Relaxed structures from a DFT study of the Σ37 (43-70) twin boundary in WC-type TaN

They can include metastable forms and reference structures, such as a clean host or a free molecule. Learned potentials proposed many of the starting structures, and made any amorphous part.

One form of the boundary (70 N and 70 Ta atoms), relaxed in r2SCAN:
140
Lattice="2.8847 0 0 0 17.8621 0 0 0 29.6273" pbc="T T T"
N 0.721 2.179 0.458
Ta 2.164 3.862 0.638
N 0.721 7.234 0.846
Ta 2.164 8.925 0.903
N 0.721 12.321 1.04
Ta 2.164 14.02 1.158
N 0.721 17.415 1.576
Ta 2.164 1.232 1.833
N 0.721 4.585 2.184
Ta 2.164 6.265 2.281
N 0.721 9.642 2.398
Ta 2.164 11.335 2.442
N 0.721 14.76 2.671
Ta 2.164 16.457 2.909
N 0.721 1.966 3.433
Ta 2.164 3.638 3.615
N 0.721 6.99 3.787
Ta 2.164 8.68 3.832
N 0.721 12.063 3.903
Ta 2.164 13.758 3.993
N 0.721 17.237 4.523
Ta 2.164 1.042 4.858
N 0.721 4.335 5.225
Ta 2.164 6.048 5.296
N 0.721 9.426 5.342
Ta 2.164 11.13 5.359
N 0.721 14.48 5.469
Ta 2.164 16.127 5.718
N 0.721 1.751 6.333
N 0.721 6.918 6.546
N 0.721 11.986 6.566
Ta 2.164 3.306 6.727
Ta 2.164 8.521 6.814
Ta 2.164 13.543 6.847
N 2.164 17.388 7.676
Ta 0.721 15.913 8.096
Ta 0.721 10.919 8.341
Ta 0.721 5.872 8.395
N 2.164 7.472 8.625
N 2.164 12.474 8.582
Ta 0.721 0.742 8.77
N 2.164 2.34 8.754
N 2.164 15.169 9.564
Ta 0.721 13.48 9.683
Ta 0.721 8.432 9.827
N 2.164 10.13 9.818
N 2.164 5.065 9.924
Ta 0.721 3.368 9.992
N 2.164 0.024 10.503
Ta 0.721 16.196 10.839
N 2.164 12.78 11.209
Ta 0.721 11.084 11.263
Ta 0.721 6.013 11.409
N 2.164 7.707 11.365
N 2.164 2.664 11.622
Ta 0.721 0.985 11.845
N 2.164 15.459 12.371
Ta 0.721 13.763 12.547
N 2.164 10.361 12.745
Ta 0.721 8.671 12.789
N 2.164 5.289 12.928
Ta 0.721 3.606 13.038
N 2.164 0.248 13.452
Ta 0.721 16.427 13.708
N 2.164 13.036 14.062
Ta 0.721 11.342 14.155
N 2.164 7.954 14.291
Ta 0.721 6.26 14.35
N 2.164 2.878 14.599
Ta 0.721 1.195 14.81
N 2.164 15.683 15.271
Ta 0.721 14 15.451
Ta 0.721 8.937 15.716
N 2.164 10.628 15.66
N 2.164 5.541 15.853
Ta 0.721 3.842 15.972
N 2.164 0.447 16.39
Ta 0.721 16.63 16.647
N 2.164 13.277 16.998
Ta 0.721 11.597 17.095
N 2.164 8.22 17.212
Ta 0.721 6.527 17.256
N 2.164 3.102 17.484
Ta 0.721 1.405 17.722
N 2.164 15.896 18.247
Ta 0.721 14.225 18.429
Ta 0.721 9.182 18.646
N 2.164 10.872 18.601
N 2.164 5.799 18.717
Ta 0.721 4.105 18.807
N 2.164 0.625 19.337
Ta 0.721 16.82 19.672
N 2.164 13.527 20.038
Ta 0.721 11.814 20.11
Ta 0.721 6.732 20.173
N 2.164 8.436 20.156
N 2.164 3.382 20.282
Ta 0.721 1.735 20.531
N 2.164 16.111 21.147
N 2.164 5.876 21.38
N 2.164 10.944 21.359
Ta 0.721 14.556 21.541
Ta 0.721 9.341 21.628
Ta 0.721 4.32 21.66
N 0.721 0.474 22.489
Ta 2.164 1.949 22.909
Ta 2.164 6.943 23.155
Ta 2.164 11.99 23.208
N 0.721 5.388 23.396
N 0.721 10.391 23.439
N 0.721 15.522 23.567
Ta 2.164 17.12 23.583
N 0.721 2.693 24.378
Ta 2.164 4.382 24.496
N 0.721 7.732 24.631
Ta 2.164 9.43 24.64
N 0.721 12.797 24.738
Ta 2.164 14.494 24.805
N 0.721 17.839 25.316
Ta 2.164 1.666 25.653
N 0.721 5.082 26.023
Ta 2.164 6.778 26.076
N 0.721 10.155 26.179
Ta 2.164 11.849 26.223
N 0.721 15.198 26.436
Ta 2.164 16.878 26.658
N 0.721 2.403 27.184
Ta 2.164 4.099 27.36
N 0.721 7.501 27.558
Ta 2.164 9.191 27.603
N 0.721 12.573 27.742
Ta 2.164 14.256 27.852
N 0.721 17.614 28.265
Ta 2.164 1.435 28.521
N 0.721 4.826 28.876
Ta 2.164 6.52 28.969
N 0.721 9.908 29.104
Ta 2.164 11.602 29.164
N 0.721 14.984 29.413
Ta 2.164 16.668 29.624

One form of the boundary (70 N and 70 Ta atoms), relaxed in r2SCAN:
140
Lattice="2.8847 0 0 0 17.8621 0 0 0 29.6997" pbc="T T T"
N 0.721 13.746 0.292
Ta 2.164 15.437 0.389
N 0.721 0.956 0.521
Ta 2.164 2.648 0.583
N 0.721 6.029 0.845
Ta 2.164 7.715 1.058
N 0.721 11.096 1.511
Ta 2.164 12.783 1.69
N 0.721 16.151 1.903
Ta 2.164 17.842 1.954
N 0.721 3.368 2.095
Ta 2.164 5.062 2.211
N 0.721 8.457 2.633
Ta 2.164 10.141 2.881
N 0.721 13.511 3.229
Ta 2.164 15.188 3.337
N 0.721 0.706 3.437
Ta 2.164 2.395 3.496
N 0.721 5.793 3.711
Ta 2.164 7.501 3.965
N 0.721 10.867 4.465
Ta 2.164 12.551 4.667
N 0.721 15.902 4.889
Ta 2.164 17.621 4.918
N 0.721 3.118 5.006
Ta 2.164 4.815 5.073
N 0.721 8.259 5.586
Ta 2.164 9.918 5.877
N 0.721 0.609 6.152
N 0.721 13.217 6.185
N 0.721 5.658 6.321
Ta 2.164 2.184 6.438
Ta 2.164 14.958 6.372
Ta 2.164 7.119 6.79
N 0.721 10.622 7.325
Ta 2.164 12.108 7.782
Ta 0.721 4.479 7.905
Ta 0.721 17.366 7.948
N 2.164 1.078 8.201
N 2.164 14.064 8.228
N 2.164 8.448 8.812
Ta 0.721 6.985 9.206
Ta 0.721 1.991 9.408
N 2.164 3.672 9.376
Ta 0.721 14.795 9.441
N 2.164 16.532 9.449
N 2.164 11.272 9.836
Ta 0.721 9.666 9.923
N 2.164 6.256 10.665
Ta 0.721 4.586 10.77
N 2.164 1.242 10.921
Ta 0.721 17.408 10.931
N 2.164 14.009 11.032
Ta 0.721 12.31 11.126
N 2.164 8.963 11.614
Ta 0.721 7.277 11.95
Ta 0.721 2.179 12.329
N 2.164 3.865 12.261
N 2.164 16.659 12.428
Ta 0.721 14.966 12.474
N 2.164 11.612 12.734
Ta 0.721 9.931 12.955
N 2.164 6.538 13.47
Ta 0.721 4.842 13.631
N 2.164 1.452 13.824
Ta 0.721 17.621 13.867
N 2.164 14.247 14.014
Ta 0.721 12.561 14.136
N 2.164 9.197 14.553
Ta 0.721 7.509 14.807
N 2.164 4.116 15.142
Ta 0.721 2.425 15.239
Ta 0.721 15.214 15.433
N 2.164 16.906 15.371
N 2.164 11.833 15.695
Ta 0.721 10.147 15.908
N 2.164 6.766 16.361
Ta 0.721 5.079 16.539
Ta 0.721 0.02 16.803
N 2.164 1.711 16.753
N 2.164 14.494 16.945
Ta 0.721 12.8 17.061
N 2.164 9.405 17.483
Ta 0.721 7.721 17.731
N 2.164 4.351 18.079
Ta 0.721 2.674 18.187
Ta 0.721 15.467 18.346
N 2.164 17.156 18.287
N 2.164 12.069 18.561
Ta 0.721 10.361 18.815
N 2.164 6.995 19.315
Ta 0.721 5.311 19.517
N 2.164 1.96 19.739
Ta 0.721 0.241 19.768
Ta 0.721 13.047 19.922
N 2.164 14.744 19.856
N 2.164 9.603 20.436
Ta 0.721 7.944 20.727
N 2.164 4.645 21.035
N 2.164 17.253 21.002
Ta 0.721 2.904 21.221
N 2.164 12.204 21.171
Ta 0.721 15.678 21.288
Ta 0.721 10.743 21.64
N 2.164 7.24 22.175
Ta 0.721 5.754 22.631
Ta 2.164 0.496 22.798
Ta 2.164 13.383 22.755
N 0.721 3.798 23.078
N 0.721 16.784 23.051
N 0.721 9.414 23.662
Ta 2.164 10.877 24.056
N 0.721 14.19 24.225
N 0.721 1.33 24.299
Ta 2.164 3.067 24.291
Ta 2.164 15.871 24.258
N 0.721 6.59 24.686
Ta 2.164 8.196 24.773
N 0.721 11.606 25.515
Ta 2.164 13.276 25.62
Ta 2.164 0.454 25.781
N 0.721 16.62 25.771
N 0.721 3.853 25.882
Ta 2.164 5.552 25.976
N 0.721 8.899 26.464
Ta 2.164 10.585 26.8
N 0.721 13.997 27.111
Ta 2.164 15.683 27.179
N 0.721 1.203 27.278
Ta 2.164 2.896 27.324
N 0.721 6.25 27.584
Ta 2.164 7.931 27.805
N 0.721 11.324 28.32
Ta 2.164 13.02 28.481
Ta 2.164 0.241 28.717
N 0.721 16.41 28.674
N 0.721 3.616 28.864
Ta 2.164 5.301 28.985
N 0.721 8.666 29.403
Ta 2.164 10.353 29.657

One form of the boundary (70 N and 70 Ta atoms), relaxed in r2SCAN:
140
Lattice="2.8847 0 0 0 17.8621 0 0 0 29.6303" pbc="T T T"
N 0.721 13.736 0.294
Ta 2.164 15.427 0.39
N 0.721 0.95 0.523
Ta 2.164 2.644 0.584
N 0.721 6.028 0.834
Ta 2.164 7.715 1.051
N 0.721 11.086 1.516
Ta 2.164 12.771 1.69
N 0.721 16.143 1.899
Ta 2.164 17.833 1.951
N 0.721 3.362 2.088
Ta 2.164 5.06 2.201
N 0.721 8.458 2.634
Ta 2.164 10.137 2.901
N 0.721 13.498 3.224
Ta 2.164 15.183 3.33
N 0.721 0.694 3.431
Ta 2.164 2.385 3.486
N 0.721 5.784 3.696
Ta 2.164 7.5 3.963
N 0.721 10.874 4.505
Ta 2.164 12.547 4.666
N 0.721 15.894 4.882
Ta 2.164 17.608 4.91
N 0.721 3.104 4.992
Ta 2.164 4.798 5.052
N 0.721 8.236 5.578
Ta 2.164 9.911 5.972
N 0.721 0.592 6.14
N 0.721 13.316 6.064
N 0.721 5.636 6.299
Ta 2.164 2.169 6.424
Ta 2.164 14.925 6.359
Ta 2.164 7.088 6.771
N 0.721 10.335 7.4
Ta 0.721 4.461 7.881
Ta 0.721 12.267 7.924
Ta 0.721 17.344 7.934
N 2.164 1.058 8.183
N 2.164 13.856 8.228
N 2.164 8.401 8.777
Ta 0.721 6.971 9.183
Ta 0.721 1.979 9.385
N 2.164 3.659 9.355
Ta 0.721 14.797 9.448
N 2.164 16.505 9.431
N 2.164 11.393 9.663
Ta 0.721 9.686 9.784
N 2.164 6.246 10.644
Ta 0.721 4.579 10.745
N 2.164 1.236 10.897
Ta 0.721 17.408 10.914
N 2.164 14.031 11.013
Ta 0.721 12.332 11.093
N 2.164 8.982 11.541
Ta 0.721 7.287 11.909
N 2.164 3.866 12.234
Ta 0.721 2.181 12.304
N 2.164 16.664 12.405
Ta 0.721 14.973 12.453
N 2.164 11.613 12.682
Ta 0.721 9.938 12.892
N 2.164 6.548 13.433
Ta 0.721 4.851 13.599
N 2.164 1.458 13.796
Ta 0.721 17.628 13.841
N 2.164 14.249 13.982
Ta 0.721 12.561 14.095
N 2.164 9.203 14.504
Ta 0.721 7.517 14.771
N 2.164 4.126 15.109
Ta 0.721 2.435 15.206
N 2.164 16.912 15.338
Ta 0.721 15.218 15.399
N 2.164 11.834 15.649
Ta 0.721 10.147 15.866
N 2.164 6.776 16.332
Ta 0.721 5.091 16.506
N 2.164 1.719 16.714
Ta 0.721 0.029 16.766
N 2.164 14.501 16.903
Ta 0.721 12.802 17.016
N 2.164 9.404 17.449
Ta 0.721 7.725 17.716
N 2.164 4.364 18.039
Ta 0.721 2.679 18.145
N 2.164 17.168 18.246
Ta 0.721 15.477 18.301
N 2.164 12.078 18.511
Ta 0.721 10.362 18.778
N 2.164 6.988 19.32
Ta 0.721 5.315 19.482
Ta 0.721 0.254 19.725
N 2.164 1.968 19.698
N 2.164 14.758 19.807
Ta 0.721 13.064 19.867
N 2.164 9.626 20.393
Ta 0.721 7.951 20.787
N 2.164 4.546 20.879
N 2.164 17.27 20.956
N 2.164 12.226 21.114
Ta 0.721 2.937 21.174
Ta 0.721 15.693 21.239
Ta 0.721 10.774 21.586
N 2.164 7.527 22.216
Ta 2.164 0.518 22.749
Ta 2.164 5.595 22.739
Ta 2.164 13.401 22.696
N 0.721 4.006 23.043
N 0.721 16.804 22.998
N 0.721 9.461 23.593
Ta 2.164 10.892 23.998
N 0.721 1.357 24.246
N 0.721 14.203 24.17
Ta 2.164 15.883 24.201
Ta 2.164 3.065 24.263
N 0.721 6.469 24.479
Ta 2.164 8.176 24.599
N 0.721 11.616 25.459
Ta 2.164 13.283 25.56
Ta 2.164 0.454 25.729
N 0.721 16.626 25.713
N 0.721 3.831 25.828
Ta 2.164 5.531 25.908
N 0.721 8.88 26.356
Ta 2.164 10.575 26.724
N 0.721 13.996 27.049
Ta 2.164 15.681 27.119
N 0.721 1.198 27.22
Ta 2.164 2.89 27.268
N 0.721 6.249 27.497
Ta 2.164 7.925 27.707
N 0.721 11.315 28.248
Ta 2.164 13.011 28.414
N 0.721 16.405 28.611
Ta 2.164 0.234 28.656
N 0.721 3.613 28.797
Ta 2.164 5.301 28.91
N 0.721 8.659 29.319
Ta 2.164 10.345 29.586

The cleaved cell (70 N and 70 Ta atoms, net moment 3.2 μB), relaxed in r2SCAN:
140
Lattice="2.8847 0 0 0 17.8621 0 0 0 42.6273" pbc="T T F"
N 2.164 17.734 6.834
Ta 0.722 16.261 6.923
Ta 0.722 11.274 7.327
N 2.164 12.742 7.277
Ta 0.722 6.231 7.626
N 2.164 7.699 7.593
Ta 0.722 0.967 8.022
N 2.164 2.522 8.008
N 2.164 15.44 8.392
Ta 0.722 13.769 8.51
Ta 0.722 8.74 8.829
N 2.164 10.419 8.767
N 2.164 5.3 9.033
Ta 0.722 3.569 9.159
N 2.164 0.219 9.601
Ta 0.722 16.399 9.786
N 2.164 13.075 10.091
Ta 0.722 11.385 10.195
N 2.164 8.02 10.379
Ta 0.722 6.299 10.453
N 2.164 2.891 10.737
Ta 0.722 1.184 10.943
N 2.164 15.682 11.347
Ta 0.722 14.012 11.497
N 2.164 10.668 11.717
Ta 0.722 8.983 11.784
N 2.164 5.572 11.955
Ta 0.722 3.868 12.082
N 2.164 0.445 12.504
Ta 0.722 16.632 12.739
N 2.164 13.296 13.058
Ta 0.722 11.625 13.16
Ta 0.722 6.563 13.347
N 2.164 8.256 13.29
N 2.164 3.122 13.591
Ta 0.722 1.419 13.829
N 2.164 15.907 14.332
Ta 0.722 14.238 14.501
Ta 0.722 9.216 14.725
N 2.164 10.902 14.677
N 2.164 5.832 14.809
Ta 0.722 4.133 14.905
N 2.164 0.64 15.434
Ta 0.722 16.831 15.762
N 2.164 13.546 16.119
N 2.164 8.471 16.243
Ta 0.722 11.841 16.189
Ta 0.722 6.767 16.261
N 2.164 3.406 16.378
Ta 0.722 1.755 16.624
N 2.164 16.124 17.233
N 2.164 10.977 17.449
N 2.164 5.907 17.466
Ta 0.722 14.574 17.631
Ta 0.722 4.348 17.748
Ta 0.722 9.376 17.714
N 0.722 0.49 18.582
Ta 2.164 1.969 18.995
Ta 2.164 6.978 19.238
Ta 2.164 12.021 19.308
N 0.722 5.423 19.478
N 0.722 10.423 19.535
N 0.722 15.538 19.67
Ta 2.164 17.138 19.686
N 0.722 2.717 20.455
Ta 2.164 4.411 20.571
N 0.722 7.77 20.718
Ta 2.164 9.468 20.737
N 0.722 12.822 20.851
Ta 2.164 14.515 20.919
N 0.722 17.85 21.407
Ta 2.164 1.681 21.728
N 0.722 5.118 22.092
Ta 2.164 6.818 22.153
N 0.722 10.193 22.285
Ta 2.164 11.881 22.343
N 0.722 15.209 22.557
Ta 2.164 16.885 22.76
N 0.722 2.421 23.246
Ta 2.164 4.127 23.417
N 0.722 7.549 23.637
Ta 2.164 9.239 23.706
N 0.722 12.596 23.882
Ta 2.164 14.271 23.992
N 0.722 17.611 24.357
Ta 2.164 1.438 24.578
N 0.722 4.866 24.917
Ta 2.164 6.568 25.028
N 0.722 9.956 25.226
Ta 2.164 11.641 25.318
N 0.722 14.98 25.569
Ta 2.164 16.658 25.737
N 0.722 2.183 26.11
Ta 2.164 3.883 26.278
N 0.722 7.294 26.534
Ta 2.164 8.986 26.639
N 0.722 12.351 26.855
Ta 2.164 14.031 26.981
N 0.722 17.387 27.3
Ta 2.164 1.215 27.475
N 0.722 4.621 27.795
Ta 2.164 6.316 27.928
N 0.722 9.705 28.161
Ta 2.164 11.39 28.275
N 0.722 14.751 28.529
Ta 2.164 16.433 28.691
N 0.722 1.948 28.995
Ta 2.164 3.648 29.168
N 0.722 7.041 29.434
Ta 2.164 8.74 29.563
N 0.722 12.105 29.796
Ta 2.164 13.796 29.925
N 0.722 17.152 30.23
Ta 2.164 0.988 30.407
N 0.722 4.378 30.708
Ta 2.164 6.08 30.868
N 0.722 9.464 31.1
Ta 2.164 11.159 31.245
N 0.722 14.506 31.458
N 0.722 1.831 31.695
Ta 2.164 16.186 31.651
Ta 2.164 3.372 32.101
N 0.722 6.92 32.147
Ta 2.164 8.482 32.513
N 0.722 11.996 32.534
Ta 2.164 13.566 32.867
Ta 0.722 0.601 33.329
Ta 0.722 5.725 33.844
N 2.164 2.069 33.977
Ta 0.722 10.838 34.248
N 2.164 17.309 34.277
N 2.164 7.217 34.377
Ta 0.722 15.854 34.469
N 2.164 12.336 34.798
N 2.164 4.619 34.926
Ta 0.722 3.171 34.976
Ta 0.722 8.288 35.388
N 2.164 9.747 35.35
N 2.164 14.907 35.697
Ta 0.722 13.432 35.793

The cleaved cell (70 N and 70 Ta atoms, net moment 1.5 μB), relaxed in r2SCAN:
140
Lattice="2.8847 0 0 0 17.8621 0 0 0 42.6273" pbc="T T F"
N 2.164 17.51 6.896
Ta 0.722 16.034 6.963
N 2.164 12.461 7.307
Ta 0.722 10.989 7.365
Ta 0.722 5.94 7.729
N 2.164 7.406 7.677
Ta 0.722 0.73 8.099
N 2.164 2.285 8.11
N 2.164 15.187 8.416
Ta 0.722 13.505 8.525
N 2.164 10.136 8.811
Ta 0.722 8.457 8.9
N 2.164 5.032 9.152
Ta 0.722 3.31 9.279
N 2.164 17.835 9.667
Ta 0.722 16.149 9.819
N 2.164 12.807 10.104
Ta 0.722 11.11 10.226
N 2.164 7.738 10.462
Ta 0.722 6.024 10.567
N 2.164 2.637 10.857
Ta 0.722 0.936 11.028
N 2.164 15.428 11.364
Ta 0.722 13.751 11.499
N 2.164 10.391 11.752
Ta 0.722 8.702 11.852
N 2.164 5.298 12.086
Ta 0.722 3.602 12.223
N 2.164 0.201 12.577
Ta 0.722 16.383 12.755
N 2.164 13.033 13.05
Ta 0.722 11.355 13.169
N 2.164 7.978 13.371
Ta 0.722 6.28 13.473
N 2.164 2.859 13.751
Ta 0.722 1.164 13.94
N 2.164 15.658 14.316
Ta 0.722 13.984 14.471
N 2.164 10.642 14.7
Ta 0.722 8.957 14.785
N 2.164 5.551 14.974
Ta 0.722 3.841 15.103
N 2.164 0.422 15.493
Ta 0.722 16.603 15.715
N 2.164 13.272 16.035
Ta 0.722 11.6 16.141
N 2.164 8.236 16.294
Ta 0.722 6.542 16.358
N 2.164 3.093 16.602
Ta 0.722 1.389 16.829
N 2.164 15.88 17.308
Ta 0.722 14.212 17.481
Ta 0.722 9.195 17.723
N 2.164 10.88 17.664
N 2.164 5.807 17.818
Ta 0.722 4.106 17.915
N 2.164 0.612 18.429
Ta 0.722 16.802 18.744
N 2.164 13.523 19.101
N 2.164 8.45 19.242
Ta 0.722 11.819 19.177
Ta 0.722 6.744 19.267
N 2.164 3.379 19.385
Ta 0.722 1.726 19.626
N 2.164 16.096 20.209
N 2.164 10.958 20.441
N 2.164 5.884 20.471
Ta 0.722 14.554 20.616
Ta 0.722 9.357 20.711
Ta 0.722 4.324 20.754
N 0.722 0.467 21.592
Ta 2.164 1.948 21.998
Ta 2.164 6.958 22.24
Ta 2.164 12.001 22.299
N 0.722 5.402 22.482
N 0.722 10.404 22.529
N 0.722 15.522 22.664
Ta 2.164 17.122 22.696
N 0.722 2.697 23.459
Ta 2.164 4.391 23.576
N 0.722 7.75 23.718
Ta 2.164 9.448 23.732
N 0.722 12.803 23.843
Ta 2.164 14.495 23.913
N 0.722 17.832 24.412
Ta 2.164 1.664 24.734
N 0.722 5.098 25.096
Ta 2.164 6.797 25.155
N 0.722 10.173 25.28
Ta 2.164 11.861 25.336
N 0.722 15.19 25.552
Ta 2.164 16.866 25.761
N 0.722 2.401 26.254
Ta 2.164 4.107 26.423
N 0.722 7.527 26.639
Ta 2.164 9.217 26.702
N 0.722 12.576 26.873
Ta 2.164 14.251 26.984
N 0.722 17.593 27.359
Ta 2.164 1.42 27.586
N 0.722 4.844 27.923
Ta 2.164 6.546 28.034
N 0.722 9.934 28.219
Ta 2.164 11.619 28.309
N 0.722 14.963 28.558
Ta 2.164 16.641 28.735
N 0.722 2.163 29.124
Ta 2.164 3.862 29.286
N 0.722 7.272 29.541
Ta 2.164 8.964 29.635
N 0.722 12.33 29.844
Ta 2.164 14.011 29.963
N 0.722 17.368 30.304
Ta 2.164 1.194 30.494
N 0.722 4.597 30.806
Ta 2.164 6.293 30.94
N 0.722 9.683 31.156
Ta 2.164 11.364 31.264
N 0.722 14.731 31.504
Ta 2.164 16.413 31.685
N 0.722 1.916 32.018
Ta 2.164 3.625 32.183
N 0.722 7.014 32.446
Ta 2.164 8.724 32.567
N 0.722 12.078 32.78
Ta 2.164 13.771 32.896
N 0.722 17.132 33.246
Ta 2.164 0.957 33.448
N 0.722 4.369 33.73
Ta 2.164 6.061 33.89
N 0.722 9.469 34.104
Ta 2.164 11.153 34.246
N 0.722 14.499 34.41
Ta 2.164 16.139 34.59
N 0.722 1.804 34.813
Ta 2.164 3.267 35.004
N 0.722 6.926 35.239
Ta 2.164 8.396 35.402
N 0.722 12.016 35.606
Ta 2.164 13.494 35.731
